Relaxed surfaces of WONH (P3m1)

Miller indices refer to the conventional cell with roughly a = 2.9 Å, c = 5.3 Å. A slab's termination, or an adsorbate's site, needn't be the most stable one. Unless it was free, the lattice is the bulk crystal's, which may come from another functional.

A (0001) slab (3 H, 3 N, 3 O and 3 W atoms), relaxed in r2SCAN+rVV10 with the first 4 atoms held:
12
Lattice="2.8604 0 0 -1.4302 2.4772 0 0 0 28.9106" pbc="T T F"
O 0 0 12.717
W 0 1.651 13.944
N 0 0 15.17
H 0 0 16.194
O 0 0 7.303
W 0 1.651 8.492
N 0 0 9.72
H 0 0 10.737
O 0 0 18.175
W 0 1.651 19.393
N 0 0 20.623
H 0 0 21.637

A (11-20) slab (8 H, 8 N, 8 O and 8 W atoms), relaxed in r2SCAN+rVV10:
32
Lattice="4.9543 0 0 0 5.3471 0 0 0 24.7513" pbc="T T F"
N 0.105 1.232 7.323
H 0.09 2.259 7.401
O 0.144 4.061 7.452
W 1.505 5.332 7.509
W 4.078 0.003 8.727
N 2.476 1.239 8.817
H 2.428 2.261 8.844
O 2.491 4.111 8.856
N 4.93 1.227 10.187
H 4.933 2.251 10.185
O 4.933 4.151 10.219
W 1.649 0.012 10.251
W 4.117 0.025 11.643
N 2.467 1.248 11.673
H 2.46 2.271 11.661
O 2.465 4.148 11.678
W 1.64 0.025 13.108
N 4.945 1.248 13.079
H 4.937 2.271 13.09
O 4.943 4.148 13.073
W 4.126 0.012 14.501
O 2.456 4.151 14.532
N 2.453 1.227 14.565
H 2.456 2.251 14.567
N 4.953 1.239 15.934
H 4.905 2.261 15.908
O 0.014 4.111 15.895
W 1.6 0.003 16.024
W 3.982 5.332 17.242
O 2.621 4.061 17.3
N 2.583 1.232 17.429
H 2.567 2.259 17.35

A (10-13) slab (8 H, 8 N, 8 O and 8 W atoms), relaxed in r2SCAN+rVV10 with the first 12 atoms held:
32
Lattice="2.8604 0 0 1.4302 9.1553 0 0 0 26.2425" pbc="T T F"
H 1.43 2.429 11.639
O 2.86 5.533 11.71
W 2.86 7.59 11.742
N 1.43 8.976 12.255
H 2.86 0.419 13.085
O 1.43 3.522 13.157
W 1.43 5.579 13.189
N 2.86 6.966 13.702
H 2.86 7.563 14.532
O 2.86 1.511 14.604
W 2.86 3.569 14.635
N 1.43 4.955 15.149
H 1.43 6.657 6.564
N 1.43 5.713 6.949
O 2.86 2.493 7.355
W 2.86 4.478 7.52
O 1.43 0.416 8.816
W 1.43 2.464 8.868
N 2.86 3.893 9.404
H 2.86 4.483 10.246
W 2.86 0.441 10.288
O 1.43 7.541 10.278
N 1.43 1.827 10.815
H 1.43 5.537 15.982
O 2.86 8.603 15.961
W 1.43 1.56 16.079
N 2.86 2.942 16.622
H 2.86 3.578 17.412
W 1.43 8.553 17.433
N 1.43 0.719 18.086
O 1.43 7.007 18.201
H 1.43 1.313 18.906

A (10-13) slab (8 H, 8 N, 8 O and 8 W atoms), relaxed in r2SCAN+rVV10 with the first 12 atoms held:
32
Lattice="2.8604 0 0 1.4302 9.1553 0 0 0 26.2425" pbc="T T F"
H 1.43 2.429 11.639
O 2.86 5.533 11.71
W 2.86 7.59 11.742
N 1.43 8.976 12.255
H 2.86 0.419 13.085
O 1.43 3.522 13.157
W 1.43 5.579 13.189
N 2.86 6.966 13.702
H 2.86 7.563 14.532
O 2.86 1.511 14.604
W 2.86 3.569 14.635
N 1.43 4.955 15.149
H 1.43 6.926 7.341
O 2.86 2.545 7.388
N 1.43 5.906 7.391
W 2.86 4.556 7.575
O 1.43 0.432 8.819
W 1.43 2.484 8.867
N 2.86 3.895 9.427
W 2.86 0.446 10.29
H 2.86 4.482 10.274
O 1.43 7.55 10.277
N 1.43 1.828 10.813
O 2.86 8.608 15.929
H 1.43 5.539 15.982
W 1.43 1.554 16.078
N 2.86 2.936 16.623
H 2.86 3.576 17.411
W 1.43 8.524 17.4
N 1.43 0.686 18.069
O 1.43 6.951 18.115
H 1.43 1.272 18.896

A (01-13) slab (8 H, 8 N, 8 O and 8 W atoms), relaxed in r2SCAN+rVV10 with the first 14 atoms held:
32
Lattice="2.8604 0 0 -1.4302 9.1553 0 0 0 27.6893" pbc="T T F"
O 1.43 1.298 11.639
H 1.43 7.349 11.71
N 1.43 6.752 12.541
W 1.43 4.695 12.572
O 0 3.308 13.085
H 1.43 0.205 13.157
W 0 6.706 14.018
N 0 8.763 13.988
O 1.43 5.319 14.532
H 0 2.216 14.604
N 0 1.618 15.434
W 1.43 8.717 15.465
O 0 7.33 15.979
H 1.43 4.226 16.051
H 0 1.141 7.455
N 0 0.582 8.301
H 1.43 3.168 8.79
N 1.43 2.635 9.648
W 1.43 0.539 9.705
H 0 5.373 10.3
O 1.43 8.466 10.349
W 0 2.657 11.119
N 0 4.732 11.086
W 1.43 1.569 16.913
N 1.43 3.63 16.883
O 0 0.194 17.416
H 0 6.263 17.443
N 0 5.709 18.312
W 0 3.594 18.356
O 1.43 2.234 18.851
W 1.43 5.562 19.748
O 0 4.25 20.328
